Crystal record: MnPdCuGe2 (I-4m2)

This crystal was built from HfPdCuSi2 (I-4m2; itself a constructed crystal) by replacing Si by Ge, then replacing Hf by Mn.

Method
The geometry is from r2SCAN (our DFT code, 500 eV cutoff) under symmetry constraints. Values from the hybrid HSE06 (our DFT code) and PBEsol (our DFT code) follow a separate relaxation.

Computing times, on virtual CPUs of a shared AMD EPYC server
Method | k-points | One run
r2SCAN (our DFT code) | 10×10×10 | 2.2 min on 1 CPU
PBEsol (our DFT code) | 10×10×10 | 80 s on 1 CPU
LAK (VASP) | 10×10×10 | not given
r2SCAN+SOC (VASP) | 10×10×10 | not given
HSE03 (our DFT code) | 8×8×8 | 78 s on 8 CPUs
HSE06 (our DFT code) | 8×8×8 | 63 s on 8 CPUs
PBEsol+DMFT (w2dynamics) | 12×12×12 | not given
One run is the wall time to compute the 5-atom cell from scratch, at fixed geometry with those k-points, plus any analysis of its bands, orbitals and charges, which differs between methods. DMFT's k-points and times are for primitive cells, which can have fewer atoms, and one run covers its bands and all the iterations of its loop.

A machine-learned potential finds that this structure, once disturbed, distorts and gains at least 123 meV per atom. r2SCAN tends to overstate a metal's moments. The formation energy's elemental references include antiferromagnetic fcc Mn. HSE06 tends to make a metal's bands too wide and its moments too large, so a GGA is often nearer to measurement. The density of states is a broadened average over interpolated bands, and can be 20% or more from the value at the Fermi level itself. Bulk MnPdCuGe2 was computed with parallel spins. At its relaxed geometry under PBEsol, the lower of two antiparallel starts ends within 15 meV per magnetic atom, so the true order is left open.

Structure
Tetragonal, I-4m2 (No. 119), with a = 3.800 Å, c = 11.088 Å
Ge 4e (0, 0, 0.3941)
Cu 2d (1/2, 0, 1/4)
Pd 2c (0, 1/2, 1/4)
Mn 2a (0, 0, 0)

Stability
At 0 K, r2SCAN finds a vibration that is very soft or unstable, though the hybrid HSE03 in our DFT code finds no imaginary vibration at the zone centre.

Properties
Formation energy (eV/atom): r2SCAN gives −0.044, HSE06 gives −0.143, PBEsol gives 0.062
Spin moment per atom (μB): r2SCAN gives 0.77, HSE06 gives 0.79, PBEsol gives 0.71
Volume per atom (Å³): r2SCAN gives 16.01, HSE06 gives 16.32, PBEsol gives 15.33
Density of states at E_F (states/eV per atom): r2SCAN gives 0.32, HSE06 gives 0.27, PBEsol gives 0.34
Highest phonon at Γ (cm⁻¹): r2SCAN gives 311, HSE06 gives 307, PBEsol gives 325

It has no band gap in r2SCAN. It has none in HSE03 or HSE06 either. Dynamical mean-field theory (PBEsol+DMFT in w2dynamics; U = 6 eV and J = 0.76 eV on Mn d; U = 5.1 eV and J = 0.7 eV on Pd d) describes the paramagnet at 600 K. Such results depend on U and J. The paramagnet is a bad metal, in which d electrons of Mn scatter too strongly to form quasiparticles, so it has no mass enhancement. It has unscreened d moments of up to 3.8 μB.